Relaxed structures: R-3m SrCN2(01-12) on Fddd BaAu2P4(001)

4 cells of SrCN2(01-12) on 3 of BaAu2P4(001), with [01-1-1] along [110]; the film is strained by +1.4% and −2.0% in the plane and +1.1% along its normal. The learned potential PET-MAD placed the film on the substrate, for up to three pairs of terminations. DFT then relaxed up to 6 Å on each side of the interface, with the rest of the substrate held and the rest of the film rigid, and the same atoms of each slab alone.

The interface (30 Au, 15 Ba, 24 C, 48 N, 60 P and 24 Sr atoms), relaxed in r2SCAN+rVV10:
201
Lattice="5.5135 0 0 -0.5301 15.772 0 0 0 57.6" pbc="T T F"
Au 1.675 5.246 6.541
Au 3.336 10.503 6.541
Au -0.517 15.761 6.541
P 5.386 2.303 6.746
P 1.831 2.925 6.724
P 1.534 7.561 6.746
P 3.492 8.183 6.724
P 3.195 12.818 6.746
P -0.36 13.44 6.724
Ba 4.431 5.254 8.335
Ba 0.578 10.511 8.335
Ba 2.239 15.769 8.335
P 0.238 1.708 10.089
P 1.428 3.551 10.089
P 1.899 6.966 10.089
P 3.09 8.809 10.089
P 3.561 12.223 10.089
P 4.751 14.066 10.089
Au 3.59 2.629 10.239
Au -0.262 7.886 10.239
Au 1.399 13.144 10.239
Au 2.757 0 11.945
Au 4.418 5.257 11.945
Au 0.566 10.515 11.945
P 0.591 0.924 12.126
P 1.07 4.333 12.126
P 2.252 6.182 12.126
P 2.731 9.591 12.126
P 3.913 11.439 12.126
P 4.393 14.848 12.126
Ba 3.587 2.629 13.837
Ba -0.265 7.886 13.837
Ba 1.396 13.143 13.837
P 1.059 0.285 15.548
P 0.602 4.972 15.548
P 2.72 5.542 15.548
P 2.263 10.23 15.548
P 4.381 10.8 15.548
P 3.924 15.487 15.548
Au 0.831 2.629 15.729
Au 2.492 7.886 15.729
Au 4.153 13.143 15.729
Au 3.587 2.629 17.411
Au -0.265 7.886 17.411
Au 1.396 13.143 17.411
P 3.816 0.285 17.591
P 3.359 4.972 17.591
P -0.036 5.542 17.591
P 5.02 10.23 17.591
P 1.625 10.8 17.591
P 1.167 15.487 17.591
Ba 0.831 2.629 19.303
Ba 2.492 7.886 19.303
Ba 4.153 13.143 19.303
P 3.348 0.924 21.014
P 3.827 4.333 21.014
P 5.009 6.182 21.014
P -0.025 9.591 21.014
P 1.156 11.439 21.014
P 1.636 14.848 21.014
Au 0 0 21.195
Au 1.661 5.257 21.195
Au 3.322 10.515 21.195
Au 0.831 2.629 22.876
Au 2.492 7.886 22.876
Au 4.153 13.143 22.876
P 2.996 1.705 23.057
P 4.178 3.553 23.057
P 4.657 6.962 23.057
P 0.326 8.81 23.057
P 0.805 12.219 23.057
P 1.987 14.067 23.057
Ba 0 0 24.768
Ba 1.661 5.257 24.768
Ba 3.322 10.515 24.768
P 2.528 2.344 26.479
P 4.647 2.914 26.479
P 4.189 7.601 26.479
P 0.794 8.171 26.479
P 0.337 12.858 26.479
P 2.455 13.428 26.479
Au 2.757 0 26.66
Au 4.418 5.257 26.66
Au 0.565 10.515 26.66
Au 3.441 10.458 28.278
Au 5.473 0.069 28.374
Au 1.594 5.361 28.424
P 1.761 3.043 28.526
P 3.574 8.122 28.548
P 3.132 12.791 28.484
P -0.312 13.502 28.493
P 5.177 2.401 28.557
P 1.416 7.682 28.564
Ba 0.713 10.686 29.888
Ba 2.216 15.334 30.328
P 2.054 2.992 30.891
Ba 4.196 5.684 31.174
Au 4.249 2.301 31.434
P 3.355 9.864 31.861
P 4.335 13.349 31.85
P 0.874 1.547 31.96
Au -0.046 8.95 32.325
P 2.135 8.14 32.449
Au 0.923 12.616 32.482
P 3.116 11.925 32.835
N 3.985 4.751 33.896
C 5.004 4.532 34.566
N 3.412 12.044 34.601
Sr 2.319 2.424 34.712
N 3.933 0.494 34.796
Sr 1.893 14.326 35.021
C 5.109 0.445 35.111
Sr 2.258 6.32 35.094
Sr 1.82 10.005 35.087
C 4.583 12.083 35.061
N 0.499 4.316 35.244
N 0.784 0.398 35.453
N 0.177 12.148 35.508
N 0.473 7.975 35.631
C 4.771 8.19 35.581
N 3.579 8.407 35.583
N 2.454 2.492 37.417
N 2.039 14.188 37.566
N 2.266 6.167 37.688
N 2.112 10.335 37.663
C 3.524 2.356 38.011
Sr 0.622 4.261 37.992
Sr 0.904 0.414 38.056
C 3.242 10.249 38.143
C 3.155 14.164 38.089
C 3.391 6.185 38.178
Sr 0.63 8.196 38.164
Sr 0.447 12.195 38.155
N 4.596 2.221 38.606
N 4.37 10.167 38.63
N 4.268 14.141 38.608
N 4.522 6.203 38.662
N 1.136 0.298 40.669
N 1.004 4.241 40.669
N 0.871 8.184 40.669
N 0.739 12.127 40.669
C 2.221 0.354 41.242
Sr 4.912 2.325 41.242
C 2.089 4.297 41.242
Sr 4.779 6.268 41.242
C 1.956 8.24 41.242
Sr 4.646 10.211 41.242
C 1.824 12.183 41.242
Sr 4.514 14.154 41.242
N 3.308 0.406 41.815
N 3.175 4.349 41.815
N 3.043 8.292 41.815
N 2.91 12.235 41.815
N 5.177 2.269 43.82
N 5.044 6.212 43.82
N 4.912 10.155 43.82
N 4.779 14.098 43.82
Sr 3.571 0.353 44.393
C 0.749 2.325 44.394
Sr 3.439 4.296 44.393
C 0.616 6.268 44.394
Sr 3.306 8.239 44.393
C 0.484 10.211 44.394
Sr 3.174 12.182 44.393
C 0.351 14.154 44.394
N 1.835 2.378 44.966
N 1.702 6.321 44.966
N 1.57 10.264 44.966
N 1.437 14.207 44.966
N 3.825 0.412 47.01
N 3.693 4.355 47.01
N 3.56 8.298 47.01
N 3.428 12.241 47.01
C 4.939 0.353 47.523
C 4.806 4.296 47.523
C 4.674 8.239 47.523
C 4.542 12.182 47.523
Sr 2.122 2.323 47.572
Sr 1.99 6.266 47.572
Sr 1.857 10.209 47.572
Sr 1.725 14.152 47.572
N 0.54 0.289 48.032
N 0.408 4.232 48.032
N 0.275 8.175 48.032
N 0.143 12.118 48.032
N 2.261 2.323 50.225
N 2.128 6.266 50.225
N 1.996 10.209 50.225
N 1.863 14.152 50.225
Sr 0.678 0.287 50.592
C 3.43 2.261 50.631
Sr 0.545 4.23 50.592
C 3.298 6.204 50.631
Sr 0.413 8.173 50.592
C 3.165 10.147 50.631
Sr 0.28 12.116 50.592
C 3.033 14.09 50.631
N 4.588 2.2 51.006
N 4.455 6.143 51.006
N 4.322 10.086 51.006
N 4.19 14.029 51.006

The strained slab of R-3m SrCN2(01-12) alone (24 C, 48 N and 24 Sr atoms), relaxed in r2SCAN+rVV10:
96
Lattice="5.5135 0 0 -0.5301 15.772 0 0 0 30.24" pbc="T T F"
N 3.891 0.46 6.964
N 3.758 4.404 6.963
N 3.625 8.346 6.962
N 3.493 12.289 6.963
C 5.051 0.399 7.34
C 4.918 4.342 7.34
C 4.785 8.285 7.339
C 4.653 12.228 7.34
Sr 2.289 2.373 7.363
Sr 2.156 6.316 7.363
Sr 2.023 10.259 7.362
Sr 1.892 14.202 7.363
N 0.712 0.337 7.729
N 0.579 4.279 7.729
N 0.446 8.223 7.729
N 0.314 12.166 7.729
N 2.386 2.374 9.919
N 2.253 6.317 9.919
N 2.121 10.259 9.918
N 1.989 14.203 9.919
Sr 0.806 0.341 10.373
C 3.504 2.313 10.428
Sr 0.673 4.284 10.373
C 3.371 6.256 10.428
Sr 0.54 8.227 10.373
C 3.239 10.199 10.428
Sr 0.408 12.17 10.373
C 3.107 14.142 10.428
N 4.623 2.253 10.933
N 4.49 6.196 10.933
N 4.358 10.139 10.933
N 4.226 14.082 10.933
N 1.11 0.287 12.966
N 0.978 4.23 12.966
N 0.845 8.173 12.966
N 0.713 12.116 12.966
C 2.195 0.343 13.54
Sr 4.886 2.314 13.54
C 2.063 4.286 13.54
Sr 4.753 6.257 13.54
C 1.93 8.229 13.54
Sr 4.62 10.2 13.54
C 1.798 12.172 13.54
Sr 4.488 14.143 13.54
N 3.282 0.395 14.112
N 3.149 4.338 14.112
N 3.017 8.281 14.112
N 2.884 12.224 14.112
N 5.151 2.258 16.117
N 5.018 6.201 16.117
N 4.886 10.144 16.117
N 4.753 14.087 16.117
Sr 3.545 0.342 16.691
C 0.723 2.314 16.691
Sr 3.413 4.285 16.691
C 0.59 6.257 16.691
Sr 3.28 8.228 16.691
C 0.458 10.2 16.691
Sr 3.148 12.171 16.691
C 0.325 14.143 16.691
N 1.809 2.367 17.263
N 1.676 6.31 17.263
N 1.544 10.253 17.263
N 1.411 14.196 17.263
N 3.799 0.401 19.308
N 3.667 4.344 19.308
N 3.534 8.287 19.308
N 3.402 12.23 19.308
C 4.913 0.342 19.82
C 4.781 4.285 19.82
C 4.648 8.228 19.82
C 4.516 12.171 19.82
Sr 2.096 2.312 19.869
Sr 1.964 6.255 19.869
Sr 1.831 10.198 19.869
Sr 1.699 14.141 19.869
N 0.514 0.278 20.33
N 0.382 4.221 20.33
N 0.249 8.164 20.33
N 0.117 12.107 20.33
N 2.235 2.312 22.523
N 2.102 6.255 22.523
N 1.97 10.198 22.523
N 1.837 14.141 22.523
Sr 0.652 0.277 22.89
C 3.404 2.25 22.929
Sr 0.519 4.22 22.89
C 3.272 6.193 22.929
Sr 0.387 8.162 22.89
C 3.139 10.136 22.929
Sr 0.254 12.105 22.89
C 3.007 14.079 22.929
N 4.562 2.189 23.303
N 4.429 6.132 23.303
N 4.296 10.075 23.303
N 4.164 14.018 23.303
